Relaxed structures: Pm-3m TlBr(110) on Cmc21 Si2N2O(100)

5 cells of TlBr(110) on 4 of Si2N2O(100), with [1-10] along [010]; the film is strained by −1.8% and −1.8% in the plane and +1.6% along its normal. The learned potential PET-MAD placed the film on the substrate, for up to three pairs of terminations. DFT then relaxed up to 6 Å on each side of the interface, with the rest of the substrate held and the rest of the film rigid, and the same atoms of each slab alone.

The interface (35 Br, 80 N, 40 O, 80 Si and 35 Tl atoms), relaxed in r2SCAN+rVV10:
270
Lattice="0 5.4893 0 -19.3954 0 0 0 0 56" pbc="T T F"
O -19.055 1.614 7.166
O -14.207 1.614 7.166
O -9.358 1.614 7.166
O -4.509 1.614 7.166
Si -19.338 1.877 8.634
Si -14.489 1.877 8.634
Si -9.64 1.877 8.634
Si -4.791 1.877 8.634
N -16.179 2.065 9.207
N -11.33 2.065 9.207
N -6.482 2.065 9.207
N -1.633 2.065 9.207
N -18.636 3.452 9.231
Si -16.996 3.494 9.193
N -13.787 3.452 9.231
Si -12.147 3.494 9.193
N -8.938 3.452 9.231
Si -7.298 3.494 9.193
N -4.09 3.452 9.231
Si -2.449 3.494 9.193
N -16.193 4.841 9.725
N -11.344 4.841 9.725
N -6.495 4.841 9.725
N -1.646 4.841 9.725
N -18.649 0.736 9.822
N -13.801 0.736 9.822
N -8.952 0.736 9.822
N -4.103 0.736 9.822
Si -16.984 0.851 10.125
Si -12.135 0.851 10.125
Si -7.286 0.851 10.125
Si -2.437 0.851 10.125
Si -19.365 4.72 10.133
Si -14.516 4.72 10.133
Si -9.667 4.72 10.133
Si -4.818 4.72 10.133
O -16.689 1.145 11.698
O -11.84 1.145 11.698
O -6.991 1.145 11.698
O -2.143 1.145 11.698
O -19.172 4.321 11.698
O -14.323 4.321 11.698
O -9.474 4.321 11.698
O -4.625 4.321 11.698
Si -16.972 0.83 13.267
Si -12.123 0.83 13.267
Si -7.274 0.83 13.267
Si -2.425 0.83 13.267
Si -14.548 4.659 13.267
Si -9.699 4.659 13.267
Si -4.85 4.659 13.267
Si -0.001 4.659 13.267
N -18.646 0.682 13.629
N -13.797 0.682 13.629
N -8.948 0.682 13.629
N -4.1 0.682 13.629
N -16.222 4.807 13.629
N -11.373 4.807 13.629
N -6.524 4.807 13.629
N -1.675 4.807 13.629
N -16.222 2.062 14.206
N -11.373 2.062 14.206
N -6.524 2.062 14.206
N -1.675 2.062 14.206
N -18.646 3.427 14.206
N -13.797 3.427 14.206
N -8.948 3.427 14.206
N -4.1 3.427 14.206
Si -14.548 1.915 14.569
Si -9.699 1.915 14.569
Si -4.85 1.915 14.569
Si -0.001 1.915 14.569
Si -16.972 3.575 14.569
Si -12.123 3.575 14.569
Si -7.274 3.575 14.569
Si -2.425 3.575 14.569
O -19.141 1.574 16.136
O -14.292 1.574 16.136
O -9.443 1.574 16.136
O -4.594 1.574 16.136
O -16.716 3.915 16.136
O -11.867 3.915 16.136
O -7.019 3.915 16.136
O -2.17 3.915 16.136
Si -14.548 1.915 17.704
Si -9.699 1.915 17.704
Si -4.85 1.915 17.704
Si -0.001 1.915 17.704
Si -16.972 3.575 17.704
Si -12.123 3.575 17.704
Si -7.274 3.575 17.704
Si -2.425 3.575 17.704
N -16.222 2.062 18.067
N -11.373 2.062 18.067
N -6.524 2.062 18.067
N -1.675 2.062 18.067
N -18.646 3.427 18.067
N -13.797 3.427 18.067
N -8.948 3.427 18.067
N -4.1 3.427 18.067
N -18.646 0.682 18.643
N -13.797 0.682 18.643
N -8.948 0.682 18.643
N -4.1 0.682 18.643
N -16.222 4.807 18.643
N -11.373 4.807 18.643
N -6.524 4.807 18.643
N -1.675 4.807 18.643
Si -16.972 0.83 19.006
Si -12.123 0.83 19.006
Si -7.274 0.83 19.006
Si -2.425 0.83 19.006
Si -14.548 4.659 19.006
Si -9.699 4.659 19.006
Si -4.85 4.659 19.006
Si -0.001 4.659 19.006
O -16.716 1.171 20.573
O -11.867 1.171 20.573
O -7.019 1.171 20.573
O -2.17 1.171 20.573
O -19.141 4.319 20.573
O -14.292 4.319 20.573
O -9.443 4.319 20.573
O -4.594 4.319 20.573
Si -16.972 0.83 22.141
Si -12.123 0.83 22.141
Si -7.274 0.83 22.141
Si -2.425 0.83 22.141
Si -14.548 4.659 22.141
Si -9.699 4.659 22.141
Si -4.85 4.659 22.141
Si -0.001 4.659 22.141
N -18.646 0.682 22.504
N -13.797 0.682 22.504
N -8.948 0.682 22.504
N -4.1 0.682 22.504
N -16.222 4.807 22.504
N -11.373 4.807 22.504
N -6.524 4.807 22.504
N -1.675 4.807 22.504
N -16.222 2.062 23.08
N -11.373 2.062 23.08
N -6.524 2.062 23.08
N -1.675 2.062 23.08
N -18.646 3.427 23.08
N -13.797 3.427 23.08
N -8.948 3.427 23.08
N -4.1 3.427 23.08
Si -14.548 1.915 23.443
Si -9.699 1.915 23.443
Si -4.85 1.915 23.443
Si -0.001 1.915 23.443
Si -16.972 3.575 23.443
Si -12.123 3.575 23.443
Si -7.274 3.575 23.443
Si -2.425 3.575 23.443
O -9.454 1.541 25.002
O -19.137 1.594 25.02
O -14.285 1.571 25.018
O -4.587 1.586 25.016
O -16.735 3.93 25.001
O -11.861 3.918 25.013
O -6.984 3.933 24.998
O -2.178 3.933 25.01
Si -14.55 1.919 26.586
Si -9.718 1.916 26.557
Si -4.865 1.926 26.579
Si -0.015 1.933 26.586
Si -16.972 3.592 26.566
Si -12.112 3.58 26.584
Si -7.266 3.587 26.557
Si -2.42 3.592 26.578
N -8.959 3.446 26.846
N -16.223 2.09 26.933
N -6.532 2.078 26.939
N -1.685 2.081 26.941
N -13.794 3.445 26.93
N -11.38 2.065 26.954
N -4.101 3.444 26.951
N -18.649 3.451 26.961
N -16.233 4.858 27.449
N -18.643 0.72 27.542
N -8.954 0.706 27.515
N -4.103 0.709 27.536
N -11.368 4.816 27.533
N -6.539 4.838 27.504
N -1.684 4.839 27.514
N -13.79 0.702 27.569
Si -14.582 4.692 27.793
Si -9.69 4.681 27.77
Si -4.875 4.706 27.797
Si -0.018 4.716 27.818
Si -16.95 0.882 27.961
Si -12.096 0.862 28.006
Si -7.279 0.882 27.975
Si -2.418 0.882 27.979
O -16.648 1.133 29.488
O -7.133 1.204 29.511
O -2.195 1.169 29.511
O -11.854 1.157 29.551
Br -9.101 4.047 29.877
Br -14.507 4.034 29.976
Br -4.575 4.235 30.057
Br -19.152 4.306 30.082
Tl -9.968 1.272 31.19
Tl -13.488 1.235 31.35
Tl -5.951 1.531 31.391
Tl -17.143 2.098 31.425
Tl -2.057 2.301 31.406
Br -11.762 3.999 32.164
Br -7.776 1.11 34.512
Br -0.052 1.1 34.487
Br -15.6 1.099 34.602
Br -3.9 1.093 34.608
Tl -13.6 3.874 34.632
Tl -9.818 3.886 34.573
Tl -17.445 3.879 34.71
Tl -5.937 3.87 34.717
Tl -1.969 3.896 34.705
Br -11.685 1.156 34.774
Tl -17.508 1.128 37.409
Tl -13.629 1.128 37.409
Tl -9.75 1.128 37.409
Tl -5.871 1.128 37.409
Tl -1.992 1.128 37.409
Br -15.568 3.873 37.409
Br -11.689 3.873 37.409
Br -7.81 3.873 37.409
Br -3.931 3.873 37.409
Br -0.052 3.873 37.409
Br -15.568 1.128 40.249
Br -11.689 1.128 40.249
Br -7.81 1.128 40.249
Br -3.931 1.128 40.249
Br -0.052 1.128 40.249
Tl -17.508 3.873 40.249
Tl -13.629 3.873 40.249
Tl -9.75 3.873 40.249
Tl -5.871 3.873 40.249
Tl -1.992 3.873 40.249
Tl -17.508 1.128 43.088
Tl -13.629 1.128 43.088
Tl -9.75 1.128 43.088
Tl -5.871 1.128 43.088
Tl -1.992 1.128 43.088
Br -15.568 3.873 43.088
Br -11.689 3.873 43.088
Br -7.81 3.873 43.088
Br -3.931 3.873 43.088
Br -0.052 3.873 43.088
Br -15.579 1.133 46
Br -11.699 1.133 46
Br -7.82 1.133 46
Br -3.941 1.133 46
Br -0.062 1.133 46
Tl -17.516 3.876 45.997
Tl -13.637 3.876 45.997
Tl -9.758 3.876 45.997
Tl -5.879 3.876 45.997
Tl -1.999 3.876 45.997
Tl -17.524 1.123 48.737
Tl -13.645 1.123 48.737
Tl -9.766 1.123 48.737
Tl -5.887 1.123 48.737
Tl -2.008 1.123 48.737
Br -15.585 3.878 48.753
Br -11.706 3.878 48.753
Br -7.827 3.878 48.753
Br -3.948 3.878 48.753
Br -0.069 3.878 48.753

The strained slab of Pm-3m TlBr(110) alone (35 Br and 35 Tl atoms), relaxed in r2SCAN+rVV10:
70
Lattice="0 5.4893 0 -19.3954 0 0 0 0 30.24" pbc="T T F"
Tl -17.519 1.143 6.633
Tl -13.641 1.12 6.633
Tl -9.762 1.131 6.633
Tl -5.883 1.149 6.634
Tl -2.006 1.129 6.637
Br -15.582 3.899 6.612
Br -11.702 3.899 6.613
Br -7.825 3.9 6.612
Br -3.945 3.897 6.613
Br -0.063 3.895 6.613
Br -11.7 1.148 9.38
Br -7.82 1.149 9.38
Br -3.942 1.148 9.379
Br -0.06 1.149 9.377
Br -15.579 1.151 9.38
Tl -17.518 3.896 9.386
Tl -13.639 3.887 9.385
Tl -9.761 3.889 9.385
Tl -5.883 3.895 9.385
Tl -2.003 3.889 9.384
Tl -17.504 1.143 12.285
Tl -13.625 1.143 12.285
Tl -9.746 1.143 12.285
Tl -5.867 1.143 12.285
Tl -1.988 1.143 12.285
Br -15.565 3.888 12.285
Br -11.686 3.888 12.285
Br -7.807 3.888 12.285
Br -3.928 3.888 12.285
Br -0.048 3.888 12.285
Br -15.565 1.143 15.124
Br -11.686 1.143 15.124
Br -7.807 1.143 15.124
Br -3.928 1.143 15.124
Br -0.048 1.143 15.124
Tl -17.504 3.888 15.124
Tl -13.625 3.888 15.124
Tl -9.746 3.888 15.124
Tl -5.867 3.888 15.124
Tl -1.988 3.888 15.124
Tl -17.504 1.143 17.963
Tl -13.625 1.143 17.963
Tl -9.746 1.143 17.963
Tl -5.867 1.143 17.963
Tl -1.988 1.143 17.963
Br -15.565 3.888 17.963
Br -11.686 3.888 17.963
Br -7.807 3.888 17.963
Br -3.928 3.888 17.963
Br -0.048 3.888 17.963
Br -15.575 1.148 20.875
Br -11.696 1.148 20.875
Br -7.817 1.148 20.875
Br -3.938 1.148 20.875
Br -0.059 1.148 20.875
Tl -17.512 3.892 20.872
Tl -13.633 3.892 20.872
Tl -9.754 3.892 20.872
Tl -5.875 3.892 20.872
Tl -1.996 3.892 20.872
Tl -17.52 1.138 23.612
Tl -13.641 1.138 23.612
Tl -9.762 1.138 23.612
Tl -5.883 1.138 23.612
Tl -2.004 1.138 23.612
Br -15.582 3.894 23.628
Br -11.703 3.894 23.628
Br -7.824 3.894 23.628
Br -3.945 3.894 23.628
Br -0.065 3.894 23.628
